Relaxed crystal structures

BaCu4N2 (R-3m), relaxed in r2SCAN:
{"group": "R-3m", "cell": {"a": 6.441, "c": 9.484}, "sites": [["Ba", "3a", 0, 0, 0], ["Cu", "3b", 0, 0, 0.5], ["Cu", "9e", 0.5, 0, 0], ["N", "6c", 0, 0, 0.2988]]}

BaCu4N2 (Cmmm), relaxed in r2SCAN:
{"group": "Cmmm", "cell": {"a": 4.774, "b": 12.875, "c": 3.712}, "sites": [["Ba", "2a", 0, 0, 0], ["Cu", "4e", 0.25, 0.25, 0], ["Cu", "4j", 0, 0.373, 0.5], ["N", "4i", 0, 0.3634, 0]]}

BaCu4N2 (P-1), relaxed in r2SCAN:
{"group": "P-1", "cell": {"a": 4.353, "b": 4.375, "c": 19.051, "alpha": 91.95, "beta": 89.95, "gamma": 120.77}, "sites": [["Ba", "1a", 0, 0, 0], ["Ba", "2i", 0.7593, 0.2913, 0.1849], ["N", "2i", 0.4508, 0.5777, 0.1071], ["N", "2i", 0.3109, 0.7101, 0.073], ["N", "2i", 0.1252, 0.9564, 0.2679], ["Cu", "2i", 0.4633, 0.9643, 0.3364], ["Cu", "2i", 0.1391, 0.3026, 0.3352], ["Cu", "2i", 0.8011, 0.6395, 0.3372], ["Cu", "2i", 0.8207, 0.9917, 0.4459], ["Cu", "2i", 0.1571, 0.6524, 0.4451], ["Cu", "2i", 0.4921, 0.3262, 0.4453]]}

BaCu4N2 (P1), relaxed in r2SCAN:
{"group": "P1", "cell": {"a": 4.365, "b": 4.367, "c": 20.004, "alpha": 91.55, "beta": 91.96, "gamma": 120.83}, "sites": [["Ba", "1a", 0, 0, 0], ["Ba", "1a", 0.7958, 0.3007, 0.1688], ["Ba", "1a", 0.5929, 0.6013, 0.34], ["N", "1a", 0.3211, 0.7141, 0.0662], ["N", "1a", 0.4731, 0.5832, 0.0979], ["N", "1a", 0.119, 0.0178, 0.2394], ["N", "1a", 0.2679, 0.887, 0.2715], ["N", "1a", 0.9251, 0.3059, 0.4042], ["N", "1a", 0.0605, 0.1892, 0.4388], ["Cu", "1a", 0.1445, 0.151, 0.5341], ["Cu", "1a", 0.4841, 0.819, 0.5474], ["Cu", "1a", 0.8145, 0.4889, 0.5465], ["Cu", "1a", 0.4973, 0.172, 0.6459], ["Cu", "1a", 0.8416, 0.8434, 0.6464], ["Cu", "1a", 0.1683, 0.5009, 0.6466], ["Cu", "1a", 0.8574, 0.1925, 0.7495], ["Cu", "1a", 0.192, 0.8589, 0.7496], ["Cu", "1a", 0.5289, 0.5301, 0.7493], ["Cu", "1a", 0.221, 0.2199, 0.8518], ["Cu", "1a", 0.5467, 0.8823, 0.8547], ["Cu", "1a", 0.883, 0.5462, 0.8548]]}

BaCu4N2 (P-1), no spin, relaxed in r2SCAN:
{"group": "P-1", "cell": {"a": 8.758, "b": 4.379, "c": 19.315, "alpha": 90.96, "beta": 91.25, "gamma": 120.46}, "sites": [["Ba", "1a", 0, 0, 0], ["Ba", "1d", 0.5, 0, 0], ["Ba", "2i", 0.396, 0.3227, 0.181], ["Ba", "2i", 0.871, 0.2596, 0.1806], ["N", "2i", 0.2383, 0.5991, 0.105], ["N", "2i", 0.7211, 0.5513, 0.1032], ["N", "2i", 0.164, 0.7119, 0.0695], ["N", "2i", 0.6556, 0.7011, 0.0719], ["N", "2i", 0.0611, 0.9425, 0.2044], ["N", "2i", 0.062, 0.9592, 0.2682], ["Cu", "2i", 0.2438, 0.9767, 0.3384], ["Cu", "2i", 0.7325, 0.973, 0.34], ["Cu", "2i", 0.0718, 0.3125, 0.3395], ["Cu", "2i", 0.5712, 0.3105, 0.3382], ["Cu", "2i", 0.4092, 0.6533, 0.3402], ["Cu", "2i", 0.8967, 0.6319, 0.3381], ["Cu", "2i", 0.4119, 0.9928, 0.4472], ["Cu", "2i", 0.9127, 0.9922, 0.4469], ["Cu", "2i", 0.0788, 0.6575, 0.4456], ["Cu", "2i", 0.5796, 0.6572, 0.4471], ["Cu", "2i", 0.2462, 0.3252, 0.4463], ["Cu", "2i", 0.7471, 0.3275, 0.4466]]}

BaCu4N2 (C2/m), relaxed in r2SCAN:
{"group": "C2/m", "cell": {"a": 8.047, "b": 3.686, "c": 20.543, "beta": 98.42}, "sites": [["Ba", "2a", 0, 0, 0], ["Ba", "4i", 0.7665, 0, 0.1838], ["N", "4i", 0.4498, 0, 0.1053], ["N", "4i", 0.3094, 0, 0.0724], ["N", "4i", 0.076, 0, 0.2623], ["Cu", "4i", 0.5427, 0, 0.2882], ["Cu", "4i", 0.267, 0, 0.3297], ["Cu", "4i", 0.9797, 0, 0.364], ["Cu", "4i", 0.7042, 0, 0.4059], ["Cu", "4i", 0.4225, 0, 0.4422], ["Cu", "4i", 0.1401, 0, 0.4806]]}

BaCu4N2 (P-1), relaxed in r2SCAN:
{"group": "P-1", "cell": {"a": 4.334, "b": 4.385, "c": 56.365, "alpha": 89, "beta": 90.46, "gamma": 120.35}, "sites": [["Ba", "1a", 0, 0, 0], ["Ba", "2i", 0.7422, 0.4717, 0.0613], ["Ba", "2i", 0.4919, 0.7324, 0.1227], ["Ba", "2i", 0.2337, 0.1921, 0.1842], ["Ba", "2i", 0.9804, 0.4433, 0.2464], ["N", "2i", 0.4425, 0.8813, 0.0357], ["N", "2i", 0.3046, 0.6046, 0.0246], ["N", "2i", 0.1863, 0.029, 0.0973], ["N", "2i", 0.0486, 0.1725, 0.0859], ["N", "2i", 0.9327, 0.6016, 0.1586], ["N", "2i", 0.7934, 0.3261, 0.1475], ["N", "2i", 0.6779, 0.7514, 0.2202], ["N", "2i", 0.5402, 0.8941, 0.2088], ["N", "2i", 0.33, 0.0816, 0.2743], ["Cu", "2i", 0.66, 0.0692, 0.2974], ["Cu", "2i", 0.9979, 0.7456, 0.2977], ["Cu", "2i", 0.3341, 0.4067, 0.2972], ["Cu", "2i", 0.9944, 0.0614, 0.3344], ["Cu", "2i", 0.3313, 0.724, 0.3343], ["Cu", "2i", 0.6671, 0.3964, 0.3343], ["Cu", "2i", 0.3314, 0.0471, 0.3711], ["Cu", "2i", 0.665, 0.7134, 0.3712], ["Cu", "2i", 0.9982, 0.3804, 0.3712], ["Cu", "2i", 0.6656, 0.0331, 0.4079], ["Cu", "2i", 0.9985, 0.7, 0.408], ["Cu", "2i", 0.332, 0.3672, 0.408], ["Cu", "2i", -0.0005, 0.0201, 0.4448], ["Cu", "2i", 0.333, 0.6872, 0.4448], ["Cu", "2i", 0.6657, 0.3528, 0.4447], ["Cu", "2i", 0.3327, 0.0068, 0.4817], ["Cu", "2i", 0.6666, 0.6729, 0.4815], ["Cu", "2i", 0, 0.34, 0.4816]]}

BaCu4N2 (P-1), relaxed in r2SCAN:
{"group": "P-1", "cell": {"a": 4.36, "b": 4.408, "c": 16.761, "alpha": 96.92, "beta": 93.91, "gamma": 81.07}, "sites": [["Ba", "1a", 0, 0, 0], ["Ba", "2i", 0.5298, 0.5735, 0.1807], ["N", "2i", 0.4076, 0.4091, 0.002], ["N", "2i", 0.1251, 0.1569, 0.1673], ["N", "2i", 0.9444, 0.9831, 0.1818], ["Cu", "2i", -0.0689, 1.0052, 0.3035], ["Cu", "2i", 0.4068, 0.2715, 0.3429], ["Cu", "2i", 0.8735, 0.5468, 0.3726], ["Cu", "2i", 0.3377, 0.8123, 0.4069], ["Cu", "2i", 0.8048, 0.0895, 0.4456], ["Cu", "2i", 0.2679, 0.3622, 0.4834]]}

BaCu4N2 (P-1), relaxed in r2SCAN:
{"group": "P-1", "cell": {"a": 4.33, "b": 4.338, "c": 37.727, "alpha": 89.6, "beta": 88.23, "gamma": 60.74}, "sites": [["Ba", "2i", 0.0434, 0.0366, 0.231], ["Ba", "2i", 0.154, 0.2323, 0.9539], ["Ba", "2i", 0.3403, 0.5087, 0.1379], ["Cu", "2i", 0.0052, 0.6671, 0.4725], ["Cu", "2i", 0.0182, 0.9991, 0.4177], ["Cu", "2i", 0.03, 0.3298, 0.3625], ["Cu", "2i", 0.0466, 0.6602, 0.307], ["Cu", "2i", 0.2975, 0.0057, 0.6375], ["Cu", "2i", 0.2919, 0.6658, 0.6922], ["Cu", "2i", 0.3149, 0.3346, 0.5826], ["Cu", "2i", 0.3271, 0.6668, 0.5275], ["Cu", "2i", 0.3393, 0.9993, 0.4725], ["Cu", "2i", 0.3517, 0.3324, 0.4174], ["Cu", "2i", 0.3635, 0.6687, 0.3625], ["Cu", "2i", 0.3832, 0.9967, 0.3073], ["N", "2i", 0.0499, 0.7897, 0.9001], ["N", "2i", 0.2344, 0.0683, 0.0833], ["N", "2i", 0.2456, 0.3623, 0.8082], ["N", "2i", 0.3799, 0.0867, 0.8251], ["N", "2i", 0.3884, 0.3313, 0.2728], ["N", "2i", 0.4324, 0.6384, 0.9916]]}
